Relaxed structures: I4/mcm Ta2Ni(101) on R-3m MgCN2(01-12)

4 cells of Ta2Ni(101) on 6 of MgCN2(01-12), with [1-1-1] along [01-1-1]; the film is strained by +2.0% and +0.0% in the plane and −0.6% along its normal. The learned potential PET-MAD placed the film on the substrate, for up to three pairs of terminations. DFT then relaxed up to 6 Å on each side of the interface, with the rest of the substrate held and the rest of the film rigid, and the same atoms of each slab alone.

The interface (42 C, 42 Mg, 84 N, 28 Ni and 56 Ta atoms), relaxed in r2SCAN+rVV10:
252
Lattice="0 5.0642 0 -19.4571 0 0 0 0 43.2" pbc="T T F"
N -17.837 2.479 6.609
N -14.594 2.479 6.609
N -11.352 2.479 6.609
N -8.109 2.479 6.609
N -4.866 2.479 6.609
N -1.623 2.479 6.609
C -17.836 1.314 6.935
C -14.593 1.314 6.935
C -11.35 1.314 6.935
C -8.107 1.314 6.935
C -4.864 1.314 6.935
C -1.621 1.314 6.935
Mg -16.216 3.781 7.049
Mg -12.973 3.781 7.049
Mg -9.73 3.781 7.049
Mg -6.487 3.781 7.049
Mg -3.244 3.781 7.049
Mg -0.001 3.781 7.049
N -17.836 0.133 7.303
N -14.593 0.133 7.303
N -11.351 0.133 7.303
N -8.108 0.133 7.303
N -4.865 0.133 7.303
N -1.622 0.133 7.303
N -16.215 3.556 9.181
N -12.973 3.556 9.181
N -9.73 3.556 9.181
N -6.487 3.556 9.181
N -3.244 3.556 9.181
N -0.001 3.556 9.181
Mg -17.837 4.945 9.544
Mg -14.594 4.945 9.544
Mg -11.351 4.945 9.544
Mg -8.108 4.945 9.544
Mg -4.866 4.945 9.544
Mg -1.623 4.945 9.544
C -16.215 2.411 9.594
C -12.973 2.411 9.594
C -9.73 2.411 9.594
C -6.487 2.411 9.594
C -3.244 2.411 9.594
C -0.001 2.411 9.594
N -16.215 1.263 10.007
N -12.972 1.263 10.007
N -9.729 1.263 10.007
N -6.486 1.263 10.007
N -3.244 1.263 10.007
N -0.001 1.263 10.007
N -17.836 4.582 11.726
N -14.593 4.582 11.726
N -11.35 4.582 11.726
N -8.107 4.582 11.726
N -4.864 4.582 11.726
N -1.621 4.582 11.726
Mg -16.214 0.911 12.179
Mg -12.971 0.911 12.179
Mg -9.729 0.911 12.179
Mg -6.486 0.911 12.179
Mg -3.243 0.911 12.179
Mg 0 0.911 12.179
C -17.836 3.443 12.179
C -14.593 3.443 12.179
C -11.35 3.443 12.179
C -8.107 3.443 12.179
C -4.864 3.443 12.179
C -1.621 3.443 12.179
N -17.836 2.304 12.632
N -14.593 2.304 12.632
N -11.35 2.304 12.632
N -8.107 2.304 12.632
N -4.864 2.304 12.632
N -1.621 2.304 12.632
N -16.214 0.556 14.335
N -12.971 0.556 14.335
N -9.729 0.556 14.335
N -6.486 0.556 14.335
N -3.243 0.556 14.335
N 0 0.556 14.335
Mg -17.836 1.949 14.789
Mg -14.593 1.949 14.789
Mg -11.35 1.949 14.789
Mg -8.107 1.949 14.789
Mg -4.864 1.949 14.789
Mg -1.621 1.949 14.789
C -16.214 4.481 14.789
C -12.971 4.481 14.789
C -9.729 4.481 14.789
C -6.486 4.481 14.789
C -3.243 4.481 14.789
C 0 4.481 14.789
N -16.214 3.343 15.242
N -12.971 3.343 15.242
N -9.729 3.343 15.242
N -6.486 3.343 15.242
N -3.243 3.343 15.242
N 0 3.343 15.242
N -17.836 1.594 16.945
N -14.593 1.594 16.945
N -11.35 1.594 16.945
N -8.107 1.594 16.945
N -4.864 1.594 16.945
N -1.621 1.594 16.945
C -17.836 0.456 17.398
C -14.593 0.456 17.398
C -11.35 0.456 17.398
C -8.107 0.456 17.398
C -4.864 0.456 17.398
C -1.621 0.456 17.398
Mg -16.214 2.988 17.398
Mg -12.971 2.988 17.398
Mg -9.729 2.988 17.398
Mg -6.486 2.988 17.398
Mg -3.243 2.988 17.398
Mg 0 2.988 17.398
N -17.836 4.381 17.851
N -14.593 4.381 17.851
N -11.35 4.381 17.851
N -8.107 4.381 17.851
N -4.864 4.381 17.851
N -1.621 4.381 17.851
N -19.442 2.565 19.521
N -16.168 2.606 19.549
N -9.791 2.634 19.544
N -6.477 2.567 19.631
N -3.27 2.591 19.576
N -12.965 2.738 19.559
Mg -1.635 3.985 19.943
C -19.419 1.424 19.954
C -16.228 1.476 20.016
C -9.731 1.506 20.009
C -3.262 1.461 20.046
C -12.96 1.601 20.004
Mg -17.792 3.952 19.958
Mg -14.571 4.106 19.982
Mg -11.342 4.109 19.994
C -6.485 1.452 20.135
Mg -8.151 3.91 20.15
Mg -4.889 3.988 20.117
N -19.4 0.279 20.384
N -16.285 0.346 20.482
N -3.248 0.329 20.516
N -9.678 0.377 20.477
N -12.956 0.466 20.455
N -6.488 0.329 20.634
N -1.564 3.567 22.015
N -17.777 3.452 22.132
N -14.533 3.821 22.1
N -8.284 3.508 22.25
N -11.419 3.904 22.178
N -4.837 3.611 22.449
Mg -19.371 4.834 22.421
C -1.452 2.442 22.473
C -14.635 2.672 22.48
Mg -9.7 0.142 22.619
C -11.315 2.78 22.638
Mg -12.973 0.215 22.663
C -17.857 2.363 22.689
Mg -6.778 4.917 22.702
Mg -16.218 4.976 22.674
Mg -3.047 4.975 22.66
N -1.345 1.32 22.948
N -14.732 1.51 22.869
C -4.662 2.498 22.976
N -11.215 1.647 23.128
N -17.937 1.255 23.24
C -8.031 2.772 23.321
N -4.48 1.367 23.438
N -8.244 1.414 23.528
Ta -9.821 2.654 24.852
Ta -4.958 4.679 24.935
Ta -0.458 0.989 24.977
Ta -14.777 1.534 25.046
Ni -7.214 3.307 24.993
Ni -17.179 0.584 25.065
Ni -12.171 1.613 25.11
Ni -2.441 4.348 25.223
Ta -7.898 0.57 25.513
Ta -3.228 1.858 25.476
Ta -17.814 3.126 25.721
Ta -12.86 4.215 25.758
Ta -15.402 4.211 26.649
Ta -10.382 0.342 26.69
Ta -5.628 1.79 26.785
Ta -0.826 3.067 26.798
Ni -11.124 2.875 26.969
Ni -6.277 4.272 27.046
Ni -1.502 0.499 27.1
Ni -16.097 1.694 27.058
Ta -8.523 2.885 27.335
Ta -18.35 0.454 27.387
Ta -13.399 1.59 27.418
Ta -3.71 4.228 27.421
Ta -8.008 0.441 28.563
Ta -3.143 1.751 28.603
Ta -17.749 3.039 28.603
Ta -12.862 4.194 28.592
Ni -15.141 2.899 28.926
Ni -10.255 4.126 28.912
Ni -5.413 0.403 28.951
Ni -0.546 1.679 28.965
Ta -15.825 0.366 29.282
Ta -10.955 1.61 29.269
Ta -6.112 2.94 29.313
Ta -1.258 4.207 29.334
Ta -18.354 0.313 30.486
Ta -13.489 1.579 30.486
Ta -8.625 2.845 30.486
Ta -3.761 4.111 30.486
Ni -9.331 0.303 30.83
Ni -4.467 1.569 30.83
Ni -19.06 2.835 30.83
Ni -14.195 4.101 30.83
Ta -6.728 0.234 31.181
Ta -1.864 1.501 31.181
Ta -16.457 2.767 31.181
Ta -11.592 4.033 31.181
Ta -15.862 0.313 32.348
Ta -10.997 1.579 32.348
Ta -6.133 2.845 32.348
Ta -1.269 4.111 32.348
Ni -13.262 0.251 32.714
Ni -8.398 1.517 32.714
Ni -3.533 2.784 32.714
Ni -18.126 4.05 32.714
Ta -4.268 0.247 33.043
Ta -18.86 1.513 33.043
Ta -13.996 2.779 33.043
Ta -9.132 4.045 33.043
Ta -6.768 0.174 34.258
Ta -1.904 1.44 34.258
Ta -16.497 2.706 34.258
Ta -11.632 3.973 34.258
Ni -17.19 0.205 34.57
Ni -12.326 1.471 34.57
Ni -7.462 2.737 34.57
Ni -2.597 4.003 34.57
Ta -14.585 0.139 34.936
Ta -9.721 1.405 34.936
Ta -4.856 2.671 34.936
Ta -19.449 3.937 34.936
Ta -4.293 0.236 35.992
Ta -18.886 1.503 35.992
Ta -14.021 2.769 35.992
Ta -9.157 4.035 35.992
Ni -1.701 0.22 36.476
Ni -16.294 1.486 36.476
Ni -11.43 2.752 36.476
Ni -6.565 4.018 36.476
Ta -12.01 0.21 36.603
Ta -7.145 1.477 36.603
Ta -2.281 2.743 36.603
Ta -16.874 4.009 36.603

The strained slab of I4/mcm Ta2Ni(101) alone (28 Ni and 56 Ta atoms), relaxed in r2SCAN+rVV10:
84
Lattice="0 5.0642 0 -19.4571 0 0 0 0 25.6" pbc="T T F"
Ta -0.212 0.484 6.998
Ta -14.805 1.748 6.998
Ta -9.941 3.017 6.998
Ta -5.076 4.28 6.998
Ni -17.051 0.487 7.109
Ni -12.187 1.754 7.109
Ni -7.322 3.02 7.109
Ni -2.458 4.285 7.109
Ta -7.978 0.485 7.597
Ta -3.113 1.75 7.597
Ta -17.706 3.017 7.597
Ta -12.842 4.283 7.596
Ta -10.452 0.423 8.678
Ta -5.587 1.689 8.678
Ta -0.723 2.955 8.677
Ta -15.316 4.221 8.678
Ni -1.458 0.407 9.04
Ni -16.051 1.673 9.04
Ni -11.187 2.939 9.04
Ni -6.322 4.205 9.04
Ta -18.29 0.345 9.361
Ta -13.426 1.611 9.362
Ta -8.562 2.877 9.361
Ta -3.698 4.143 9.362
Ta -8.004 0.413 10.566
Ta -3.14 1.679 10.566
Ta -17.733 2.945 10.566
Ta -12.868 4.211 10.566
Ni -5.395 0.34 10.914
Ni -0.531 1.607 10.914
Ni -15.124 2.872 10.914
Ni -10.259 4.139 10.914
Ta -15.819 0.33 11.266
Ta -10.955 1.596 11.266
Ta -6.09 2.862 11.266
Ta -1.226 4.128 11.266
Ta -18.343 0.282 12.457
Ta -13.479 1.548 12.457
Ta -8.614 2.814 12.457
Ta -3.75 4.081 12.457
Ni -9.32 0.272 12.802
Ni -4.456 1.538 12.802
Ni -19.049 2.804 12.802
Ni -14.184 4.07 12.802
Ta -6.717 0.204 13.153
Ta -1.853 1.47 13.153
Ta -16.446 2.736 13.153
Ta -11.582 4.002 13.153
Ta -15.851 0.283 14.319
Ta -10.986 1.549 14.319
Ta -6.122 2.815 14.319
Ta -1.258 4.081 14.319
Ni -13.251 0.221 14.685
Ni -8.387 1.487 14.685
Ni -3.522 2.753 14.685
Ni -18.115 4.019 14.685
Ta -4.257 0.217 15.015
Ta -18.849 1.483 15.015
Ta -13.985 2.749 15.015
Ta -9.121 4.015 15.015
Ta -6.757 0.144 16.229
Ta -1.893 1.41 16.229
Ta -16.486 2.676 16.229
Ta -11.621 3.942 16.229
Ni -17.179 0.174 16.541
Ni -12.315 1.44 16.541
Ni -7.451 2.706 16.541
Ni -2.587 3.972 16.541
Ta -14.574 0.108 16.907
Ta -9.71 1.374 16.907
Ta -4.845 2.64 16.907
Ta -19.438 3.906 16.907
Ta -4.282 0.206 17.963
Ta -18.875 1.472 17.963
Ta -14.011 2.738 17.963
Ta -9.146 4.004 17.963
Ni -1.69 0.189 18.448
Ni -16.283 1.455 18.448
Ni -11.419 2.721 18.448
Ni -6.554 3.987 18.448
Ta -11.999 0.18 18.575
Ta -7.134 1.446 18.575
Ta -2.27 2.712 18.575
Ta -16.863 3.978 18.575

The interface (42 C, 42 Mg, 84 N, 28 Ni and 56 Ta atoms), relaxed in r2SCAN+rVV10:
252
Lattice="0 5.0642 0 -19.4571 0 0 0 0 44.8" pbc="T T F"
N -17.837 2.479 6.938
N -14.594 2.479 6.938
N -11.352 2.479 6.938
N -8.109 2.479 6.938
N -4.866 2.479 6.938
N -1.623 2.479 6.938
C -17.836 1.314 7.263
C -14.593 1.314 7.263
C -11.35 1.314 7.263
C -8.107 1.314 7.263
C -4.864 1.314 7.263
C -1.621 1.314 7.263
Mg -16.216 3.781 7.377
Mg -12.973 3.781 7.377
Mg -9.73 3.781 7.377
Mg -6.487 3.781 7.377
Mg -3.244 3.781 7.377
Mg -0.001 3.781 7.377
N -17.836 0.133 7.631
N -14.593 0.133 7.631
N -11.351 0.133 7.631
N -8.108 0.133 7.631
N -4.865 0.133 7.631
N -1.622 0.133 7.631
N -16.215 3.556 9.509
N -12.973 3.556 9.509
N -9.73 3.556 9.509
N -6.487 3.556 9.509
N -3.244 3.556 9.509
N -0.001 3.556 9.509
C -16.215 2.411 9.923
C -12.973 2.411 9.923
C -9.73 2.411 9.923
C -6.487 2.411 9.923
C -3.244 2.411 9.923
C -0.001 2.411 9.923
Mg -17.837 4.945 9.872
Mg -14.594 4.945 9.872
Mg -11.351 4.945 9.872
Mg -8.108 4.945 9.872
Mg -4.866 4.945 9.872
Mg -1.623 4.945 9.872
N -16.215 1.263 10.335
N -12.972 1.263 10.335
N -9.729 1.263 10.335
N -6.486 1.263 10.335
N -3.244 1.263 10.335
N -0.001 1.263 10.335
N -17.836 4.582 12.055
N -14.593 4.582 12.055
N -11.35 4.582 12.055
N -8.107 4.582 12.055
N -4.864 4.582 12.055
N -1.621 4.582 12.055
Mg -16.214 0.911 12.508
Mg -12.971 0.911 12.508
Mg -9.729 0.911 12.508
Mg -6.486 0.911 12.508
Mg -3.243 0.911 12.508
Mg 0 0.911 12.508
C -17.836 3.443 12.508
C -14.593 3.443 12.508
C -11.35 3.443 12.508
C -8.107 3.443 12.508
C -4.864 3.443 12.508
C -1.621 3.443 12.508
N -17.836 2.304 12.961
N -14.593 2.304 12.961
N -11.35 2.304 12.961
N -8.107 2.304 12.961
N -4.864 2.304 12.961
N -1.621 2.304 12.961
N -16.214 0.556 14.664
N -12.971 0.556 14.664
N -9.729 0.556 14.664
N -6.486 0.556 14.664
N -3.243 0.556 14.664
N 0 0.556 14.664
Mg -17.836 1.949 15.117
Mg -14.593 1.949 15.117
Mg -11.35 1.949 15.117
Mg -8.107 1.949 15.117
Mg -4.864 1.949 15.117
Mg -1.621 1.949 15.117
C -16.214 4.481 15.117
C -12.971 4.481 15.117
C -9.729 4.481 15.117
C -6.486 4.481 15.117
C -3.243 4.481 15.117
C 0 4.481 15.117
N -16.214 3.343 15.57
N -12.971 3.343 15.57
N -9.729 3.343 15.57
N -6.486 3.343 15.57
N -3.243 3.343 15.57
N 0 3.343 15.57
N -17.836 1.594 17.273
N -14.593 1.594 17.273
N -11.35 1.594 17.273
N -8.107 1.594 17.273
N -4.864 1.594 17.273
N -1.621 1.594 17.273
C -17.836 0.456 17.726
C -14.593 0.456 17.726
C -11.35 0.456 17.726
C -8.107 0.456 17.726
C -4.864 0.456 17.726
C -1.621 0.456 17.726
Mg -16.214 2.988 17.726
Mg -12.971 2.988 17.726
Mg -9.729 2.988 17.726
Mg -6.486 2.988 17.726
Mg -3.243 2.988 17.726
Mg 0 2.988 17.726
N -17.836 4.381 18.179
N -14.593 4.381 18.179
N -11.35 4.381 18.179
N -8.107 4.381 18.179
N -4.864 4.381 18.179
N -1.621 4.381 18.179
N -9.738 2.57 19.875
N -6.438 2.599 19.943
N -16.224 2.731 19.896
N -13.011 2.657 19.876
N -0.018 2.71 19.927
N -3.225 2.619 20.019
C -9.734 1.425 20.304
C -12.959 1.521 20.339
C -0.028 1.542 20.287
C -16.195 1.576 20.302
Mg -11.406 4.002 20.321
Mg -8.114 3.966 20.313
Mg -17.799 4.117 20.337
Mg -14.579 4.115 20.316
Mg -1.616 4.083 20.279
C -6.457 1.471 20.417
C -3.247 1.47 20.445
Mg -4.856 3.996 20.519
N -9.725 0.277 20.727
N -16.167 0.429 20.707
N -0.035 0.38 20.655
N -12.908 0.395 20.803
N -6.478 0.341 20.893
N -3.272 0.322 20.88
N -8.133 3.545 22.444
N -11.459 3.599 22.475
N -14.608 3.888 22.466
N -17.818 3.988 22.51
Mg -19.327 0.382 22.833
N -1.585 1.652 22.804
C -14.565 2.733 22.842
C -17.769 2.795 22.801
Mg -9.798 4.85 22.8
C -8.251 2.422 22.922
C -11.321 2.47 22.929
Mg -16.211 0.203 22.978
C -1.5 2.831 22.985
Mg -6.733 5.033 22.99
Mg -3.115 0.306 23.128
N -17.725 1.623 23.071
Mg -12.926 0.049 23.174
N -14.518 1.57 23.249
N -4.856 3.889 23.155
N -1.389 4.051 23.2
N -11.199 1.34 23.385
N -8.359 1.293 23.38
N -4.771 1.553 24.038
C -4.801 2.879 24.052
Ta -5.005 4.782 25.17
Ta -9.831 1.267 25.272
Ta -0.527 3.668 25.316
Ta -14.831 2.187 25.373
Ta -4.44 2.257 26.157
Ta -19.097 1.006 26.307
Ta -9.323 3.722 26.265
Ta -14.207 4.729 26.353
Ni -16.546 1.021 26.532
Ni -6.791 3.637 26.502
Ni -11.661 4.924 26.492
Ni -1.959 2.316 26.605
Ta -7.453 1.148 26.837
Ta -12.369 2.377 26.832
Ta -17.235 3.612 26.773
Ta -2.64 4.884 26.801
Ta -10.01 1.16 28.104
Ta -14.887 2.405 28.145
Ta -0.258 3.69 28.129
Ta -5.149 4.921 28.081
Ni -1.002 1.134 28.447
Ni -5.833 2.407 28.388
Ni -10.72 3.698 28.406
Ni -15.619 4.931 28.438
Ta -17.847 1.202 28.794
Ta -3.244 2.467 28.822
Ta -8.107 3.761 28.813
Ta -12.962 5.002 28.817
Ta -7.533 1.168 29.952
Ta -12.39 2.414 29.965
Ta -17.263 3.67 29.966
Ta -2.687 4.942 29.965
Ni -4.948 1.21 30.313
Ni -9.809 2.487 30.32
Ni -14.672 3.746 30.33
Ni -0.079 5.01 30.331
Ta -15.386 1.225 30.67
Ta -0.793 2.491 30.67
Ta -5.657 3.757 30.67
Ta -10.522 5.023 30.67
Ta -13.034 0.006 31.867
Ta -17.898 1.272 31.867
Ta -3.305 2.538 31.867
Ta -8.169 3.804 31.867
Ni -4.011 0.017 32.211
Ni -8.875 1.282 32.211
Ni -13.74 2.549 32.211
Ni -18.604 3.815 32.211
Ta -1.408 0.085 32.563
Ta -6.272 1.351 32.563
Ta -11.137 2.617 32.563
Ta -16.001 3.883 32.563
Ta -10.56 0.004 33.726
Ta -15.424 1.27 33.726
Ta -0.831 2.536 33.726
Ta -5.696 3.802 33.726
Ni -7.938 0.064 34.097
Ni -12.802 1.33 34.097
Ni -17.666 2.596 34.097
Ni -3.074 3.862 34.097
Ta -18.381 0.068 34.413
Ta -3.788 1.334 34.413
Ta -8.653 2.6 34.413
Ta -13.517 3.866 34.413
Ta -1.433 0.043 35.721
Ta -6.298 1.31 35.721
Ta -11.162 2.576 35.721
Ta -16.026 3.842 35.721
Ni -11.869 0.133 35.995
Ni -16.733 1.399 35.995
Ni -2.14 2.665 35.995
Ni -7.005 3.931 35.995
Ta -9.295 0.189 36.23
Ta -14.16 1.455 36.23
Ta -19.024 2.721 36.23
Ta -4.431 3.987 36.23
Ta -18.344 0.107 37.248
Ta -3.751 1.374 37.248
Ta -8.616 2.64 37.248
Ta -13.48 3.906 37.248
Ni -15.636 0.1 37.747
Ni -1.043 1.366 37.747
Ni -5.907 2.632 37.747
Ni -10.772 3.898 37.747

The strained slab of I4/mcm Ta2Ni(101) alone (28 Ni and 56 Ta atoms), relaxed in r2SCAN+rVV10:
84
Lattice="0 5.0642 0 -19.4571 0 0 0 0 25.6" pbc="T T F"
Ta -9.99 1.04 6.605
Ta -14.854 2.306 6.605
Ta -0.261 3.572 6.605
Ta -5.126 4.838 6.605
Ta -19.036 0.973 7.553
Ta -4.443 2.239 7.553
Ta -9.308 3.505 7.553
Ta -14.172 4.771 7.553
Ni -16.509 1.021 7.76
Ni -1.917 2.287 7.76
Ni -6.781 3.553 7.76
Ni -11.645 4.819 7.76
Ta -7.48 1.069 8.019
Ta -12.344 2.334 8.019
Ta -17.208 3.601 8.019
Ta -2.615 4.867 8.019
Ta -9.991 1.105 9.341
Ta -14.856 2.371 9.341
Ta -0.263 3.637 9.341
Ta -5.127 4.903 9.341
Ni -0.99 1.1 9.656
Ni -5.854 2.366 9.656
Ni -10.718 3.632 9.656
Ni -15.582 4.898 9.656
Ta -17.814 1.153 10.053
Ta -3.222 2.419 10.053
Ta -8.086 3.685 10.053
Ta -12.95 4.951 10.053
Ta -7.52 1.097 11.201
Ta -12.384 2.363 11.201
Ta -17.249 3.629 11.201
Ta -2.656 4.895 11.201
Ni -4.935 1.167 11.561
Ni -9.799 2.433 11.561
Ni -14.664 3.699 11.561
Ni -0.071 4.965 11.561
Ta -15.374 1.176 11.908
Ta -0.781 2.442 11.908
Ta -5.645 3.708 11.908
Ta -10.51 4.974 11.908
Ta -17.886 1.223 13.106
Ta -3.293 2.489 13.106
Ta -8.157 3.755 13.106
Ta -13.022 5.021 13.106
Ni -8.863 1.234 13.45
Ni -13.727 2.5 13.45
Ni -18.592 3.766 13.45
Ni -3.999 5.032 13.45
Ta -1.396 0.036 13.802
Ta -6.26 1.302 13.802
Ta -11.125 2.568 13.802
Ta -15.989 3.834 13.802
Ta -15.412 1.221 14.965
Ta -0.819 2.487 14.965
Ta -5.683 3.754 14.965
Ta -10.548 5.02 14.965
Ni -7.926 0.015 15.336
Ni -12.79 1.281 15.336
Ni -17.654 2.547 15.336
Ni -3.062 3.813 15.336
Ta -18.369 0.02 15.652
Ta -3.776 1.286 15.652
Ta -8.641 2.552 15.652
Ta -13.505 3.818 15.652
Ta -6.286 1.261 16.96
Ta -11.15 2.527 16.96
Ta -16.014 3.793 16.96
Ta -1.421 5.059 16.96
Ni -11.857 0.084 17.233
Ni -16.721 1.35 17.233
Ni -2.128 2.616 17.233
Ni -6.993 3.882 17.233
Ta -9.283 0.14 17.469
Ta -14.148 1.406 17.469
Ta -19.012 2.672 17.469
Ta -4.419 3.938 17.469
Ta -18.332 0.059 18.487
Ta -3.739 1.325 18.487
Ta -8.604 2.591 18.487
Ta -13.468 3.857 18.487
Ni -15.624 0.051 18.986
Ni -1.031 1.317 18.986
Ni -5.895 2.583 18.986
Ni -10.759 3.85 18.986

The interface (42 C, 42 Mg, 84 N, 28 Ni and 56 Ta atoms), relaxed in r2SCAN+rVV10:
252
Lattice="0 5.0642 0 -19.4571 0 0 0 0 44.8" pbc="T T F"
N -17.837 2.479 7.083
N -14.594 2.479 7.083
N -11.352 2.479 7.083
N -8.109 2.479 7.083
N -4.866 2.479 7.083
N -1.623 2.479 7.083
C -17.836 1.314 7.409
C -14.593 1.314 7.409
C -11.35 1.314 7.409
C -8.107 1.314 7.409
C -4.864 1.314 7.409
C -1.621 1.314 7.409
Mg -16.216 3.781 7.522
Mg -12.973 3.781 7.522
Mg -9.73 3.781 7.522
Mg -6.487 3.781 7.522
Mg -3.244 3.781 7.522
Mg -0.001 3.781 7.522
N -17.836 0.133 7.776
N -14.593 0.133 7.776
N -11.351 0.133 7.776
N -8.108 0.133 7.776
N -4.865 0.133 7.776
N -1.622 0.133 7.776
N -16.215 3.556 9.655
N -12.973 3.556 9.655
N -9.73 3.556 9.655
N -6.487 3.556 9.655
N -3.244 3.556 9.655
N -0.001 3.556 9.655
Mg -17.837 4.945 10.018
Mg -14.594 4.945 10.018
Mg -11.351 4.945 10.018
Mg -8.108 4.945 10.018
Mg -4.866 4.945 10.018
Mg -1.623 4.945 10.018
C -16.215 2.411 10.068
C -12.973 2.411 10.068
C -9.73 2.411 10.068
C -6.487 2.411 10.068
C -3.244 2.411 10.068
C -0.001 2.411 10.068
N -16.215 1.263 10.481
N -12.972 1.263 10.481
N -9.729 1.263 10.481
N -6.486 1.263 10.481
N -3.244 1.263 10.481
N -0.001 1.263 10.481
N -17.836 4.582 12.2
N -14.593 4.582 12.2
N -11.35 4.582 12.2
N -8.107 4.582 12.2
N -4.864 4.582 12.2
N -1.621 4.582 12.2
Mg -16.214 0.911 12.653
Mg -12.971 0.911 12.653
Mg -9.729 0.911 12.653
Mg -6.486 0.911 12.653
Mg -3.243 0.911 12.653
Mg 0 0.911 12.653
C -17.836 3.443 12.653
C -14.593 3.443 12.653
C -11.35 3.443 12.653
C -8.107 3.443 12.653
C -4.864 3.443 12.653
C -1.621 3.443 12.653
N -17.836 2.304 13.106
N -14.593 2.304 13.106
N -11.35 2.304 13.106
N -8.107 2.304 13.106
N -4.864 2.304 13.106
N -1.621 2.304 13.106
N -16.214 0.556 14.809
N -12.971 0.556 14.809
N -9.729 0.556 14.809
N -6.486 0.556 14.809
N -3.243 0.556 14.809
N 0 0.556 14.809
Mg -17.836 1.949 15.262
Mg -14.593 1.949 15.262
Mg -11.35 1.949 15.262
Mg -8.107 1.949 15.262
Mg -4.864 1.949 15.262
Mg -1.621 1.949 15.262
C -16.214 4.481 15.262
C -12.971 4.481 15.262
C -9.729 4.481 15.262
C -6.486 4.481 15.262
C -3.243 4.481 15.262
C 0 4.481 15.262
N -16.214 3.343 15.715
N -12.971 3.343 15.715
N -9.729 3.343 15.715
N -6.486 3.343 15.715
N -3.243 3.343 15.715
N 0 3.343 15.715
N -17.836 1.594 17.419
N -14.593 1.594 17.419
N -11.35 1.594 17.419
N -8.107 1.594 17.419
N -4.864 1.594 17.419
N -1.621 1.594 17.419
C -17.836 0.456 17.872
C -14.593 0.456 17.872
C -11.35 0.456 17.872
C -8.107 0.456 17.872
C -4.864 0.456 17.872
C -1.621 0.456 17.872
Mg -16.214 2.988 17.872
Mg -12.971 2.988 17.872
Mg -9.729 2.988 17.872
Mg -6.486 2.988 17.872
Mg -3.243 2.988 17.872
Mg 0 2.988 17.872
N -17.836 4.381 18.325
N -14.593 4.381 18.325
N -11.35 4.381 18.325
N -8.107 4.381 18.325
N -4.864 4.381 18.325
N -1.621 4.381 18.325
N -16.183 2.628 20.046
N -0.007 2.584 20.037
N -12.967 2.715 20.043
N -9.738 2.71 20.033
N -3.297 2.592 20.101
N -6.463 2.671 20.08
C -9.728 1.558 20.432
C -0.019 1.435 20.454
C -16.202 1.484 20.479
C -6.462 1.525 20.506
C -13 1.569 20.465
Mg -17.796 3.992 20.465
Mg -1.644 3.961 20.507
Mg -11.388 4.108 20.463
Mg -8.115 4.067 20.48
Mg -4.874 4.064 20.477
C -3.269 1.455 20.557
Mg -14.586 4.034 20.586
N -9.716 0.404 20.828
N -16.224 0.343 20.912
N -0.033 0.282 20.864
N -13.028 0.428 20.891
N -6.467 0.379 20.932
N -3.236 0.316 21.01
N -17.754 3.648 22.629
N -8.109 3.767 22.625
N -11.417 3.929 22.617
N -1.663 3.558 22.711
Mg -9.85 0.164 22.932
N -14.505 3.885 22.894
Mg -19.387 4.949 22.923
C -17.829 2.48 23.025
C -11.393 2.758 22.994
Mg -16.207 0.094 23.084
Mg -6.569 0.239 23.114
Mg -12.999 0.315 23.066
C -8.181 2.638 23.09
Mg -3.198 0.103 23.231
C -1.52 2.441 23.198
N -4.83 1.556 23.323
N -17.904 1.326 23.396
N -11.354 1.606 23.365
N -4.986 4.002 23.439
N -8.267 1.498 23.545
N -14.756 1.558 23.592
N -1.397 1.305 23.664
C -4.843 2.754 23.745
C -14.562 2.854 23.675
Ni -14.127 4.024 25.146
Ni -8.886 0.526 25.224
Ni -4.353 1.656 25.222
Ni -19.006 3.276 25.28
Ta -0.35 0.754 25.714
Ta -14.78 1.604 25.697
Ta -9.884 2.997 25.741
Ta -5.034 4.224 25.661
Ta -17.355 1.854 26.802
Ta -12.469 3.013 26.781
Ni -13.08 0.445 26.948
Ta -2.789 0.519 26.855
Ta -7.578 4.323 26.853
Ni -3.402 3.007 27.018
Ni -17.984 4.416 26.991
Ni -8.211 1.806 27.103
Ta -10.507 0.396 27.254
Ta -5.693 1.659 27.364
Ta -0.854 3.058 27.356
Ta -15.419 4.208 27.352
Ta -0.237 0.561 28.606
Ta -14.837 1.76 28.593
Ta -9.981 3.034 28.588
Ta -5.11 4.281 28.611
Ni -17.1 0.469 28.935
Ni -12.217 1.678 28.91
Ni -7.36 2.977 28.983
Ni -2.514 4.235 28.959
Ta -8.073 0.461 29.334
Ta -3.213 1.723 29.345
Ta -17.8 3.019 29.297
Ta -12.933 4.242 29.276
Ta -10.601 0.398 30.463
Ta -5.721 1.66 30.481
Ta -0.855 2.929 30.47
Ta -15.446 4.199 30.459
Ni -1.575 0.381 30.832
Ni -16.168 1.647 30.832
Ni -11.303 2.913 30.832
Ni -6.439 4.179 30.832
Ta -18.429 0.313 31.184
Ta -13.565 1.579 31.184
Ta -8.7 2.845 31.184
Ta -3.836 4.111 31.184
Ta -8.12 0.389 32.376
Ta -3.255 1.655 32.376
Ta -17.848 2.921 32.376
Ta -12.984 4.187 32.376
Ni -5.51 0.329 32.713
Ni -0.645 1.595 32.713
Ni -15.238 2.861 32.713
Ni -10.374 4.127 32.713
Ta -15.956 0.316 33.052
Ta -11.092 1.583 33.052
Ta -6.228 2.849 33.052
Ta -1.363 4.115 33.052
Ta -18.459 0.268 34.234
Ta -13.594 1.534 34.234
Ta -8.73 2.8 34.234
Ta -3.866 4.066 34.234
Ni -9.449 0.268 34.615
Ni -4.585 1.534 34.615
Ni -19.177 2.8 34.615
Ni -14.313 4.066 34.615
Ta -6.821 0.184 34.911
Ta -1.956 1.45 34.911
Ta -16.549 2.716 34.911
Ta -11.685 3.982 34.911
Ta -15.921 0.285 36.222
Ta -11.056 1.551 36.222
Ta -6.192 2.817 36.222
Ta -1.328 4.083 36.222
Ni -13.363 0.217 36.49
Ni -8.499 1.483 36.49
Ni -3.635 2.749 36.49
Ni -18.227 4.015 36.49
Ta -4.297 0.125 36.728
Ta -18.89 1.391 36.728
Ta -14.025 2.657 36.728
Ta -9.161 3.923 36.728
Ta -6.844 0.212 37.671
Ta -1.979 1.478 37.671
Ta -16.572 2.744 37.671
Ta -11.708 4.01 37.671
